Relaxed structures: I4/mmm CaO2(001) on R-3m NaRhO2(0001)

5 cells of CaO2(001) on 6 of NaRhO2(0001), with [100] along [11-20]; the film is strained by −1.2% and −5.0% in the plane and +3.0% along its normal. The learned potential PET-MAD placed the film on the substrate, for up to three pairs of terminations. DFT then relaxed up to 6 Å on each side of the interface, with the rest of the substrate held and the rest of the film rigid, and the same atoms of each slab alone.

The strained slab of I4/mmm CaO2(001) alone (30 Ca and 60 O atoms), relaxed in r2SCAN+rVV10:
90
Lattice="-1.5554 2.694 0 -13.9986 -8.0821 0 0 0 32" pbc="T T F"
O -13.203 -7.61 6.701
O -10.404 -5.993 6.701
O -7.604 -4.377 6.701
O -4.804 -2.76 6.701
O -2.005 -1.144 6.701
Ca -12.581 -5.455 7.502
Ca -9.781 -3.838 7.502
Ca -6.981 -2.222 7.502
Ca -4.182 -0.605 7.502
Ca -1.382 1.011 7.502
O -13.203 -7.61 8.211
O -10.403 -5.994 8.211
O -7.604 -4.377 8.211
O -4.804 -2.761 8.211
O -2.004 -1.145 8.211
O -12.584 -5.449 10.13
O -9.784 -3.833 10.13
O -6.985 -2.216 10.13
O -4.185 -0.6 10.13
O -1.385 1.016 10.13
Ca -13.206 -7.605 10.87
Ca -10.406 -5.989 10.87
Ca -7.606 -4.372 10.87
Ca -4.807 -2.756 10.87
Ca -2.007 -1.139 10.87
O -12.583 -5.451 11.63
O -9.783 -3.834 11.63
O -6.984 -2.218 11.63
O -4.184 -0.602 11.63
O -1.384 1.015 11.63
O -13.204 -7.606 13.534
O -10.405 -5.99 13.534
O -7.605 -4.373 13.534
O -4.805 -2.757 13.534
O -2.005 -1.141 13.534
Ca -12.582 -5.45 14.29
Ca -9.782 -3.834 14.29
Ca -6.982 -2.217 14.29
Ca -4.183 -0.601 14.29
Ca -1.383 1.016 14.29
O -13.205 -7.606 15.049
O -10.406 -5.989 15.049
O -7.606 -4.373 15.049
O -4.806 -2.757 15.049
O -2.006 -1.14 15.049
O -12.582 -5.451 16.952
O -9.782 -3.835 16.952
O -6.983 -2.218 16.952
O -4.183 -0.602 16.952
O -1.383 1.015 16.952
Ca -13.204 -7.606 17.708
Ca -10.404 -5.989 17.708
Ca -7.604 -4.373 17.708
Ca -4.805 -2.756 17.708
Ca -2.005 -1.14 17.708
O -12.583 -5.451 18.467
O -9.783 -3.834 18.467
O -6.984 -2.218 18.467
O -4.184 -0.602 18.467
O -1.384 1.015 18.467
O -13.204 -7.606 20.37
O -10.405 -5.99 20.37
O -7.605 -4.373 20.37
O -4.805 -2.757 20.37
O -2.005 -1.141 20.37
Ca -12.584 -5.449 21.111
Ca -9.784 -3.833 21.111
Ca -6.985 -2.216 21.111
Ca -4.185 -0.6 21.111
Ca -1.385 1.017 21.111
O -13.208 -7.602 21.878
O -10.408 -5.985 21.878
O -7.609 -4.369 21.878
O -4.809 -2.752 21.878
O -2.009 -1.136 21.878
O -12.578 -5.461 23.813
O -9.778 -3.844 23.813
O -6.978 -2.228 23.813
O -4.179 -0.612 23.813
O -1.379 1.005 23.813
Ca -13.199 -7.615 24.514
Ca -10.399 -5.999 24.514
Ca -7.6 -4.382 24.514
Ca -4.8 -2.766 24.514
Ca -2 -1.149 24.514
O -12.577 -5.462 25.329
O -9.778 -3.845 25.329
O -6.978 -2.229 25.329
O -4.178 -0.612 25.329
O -1.378 1.004 25.329
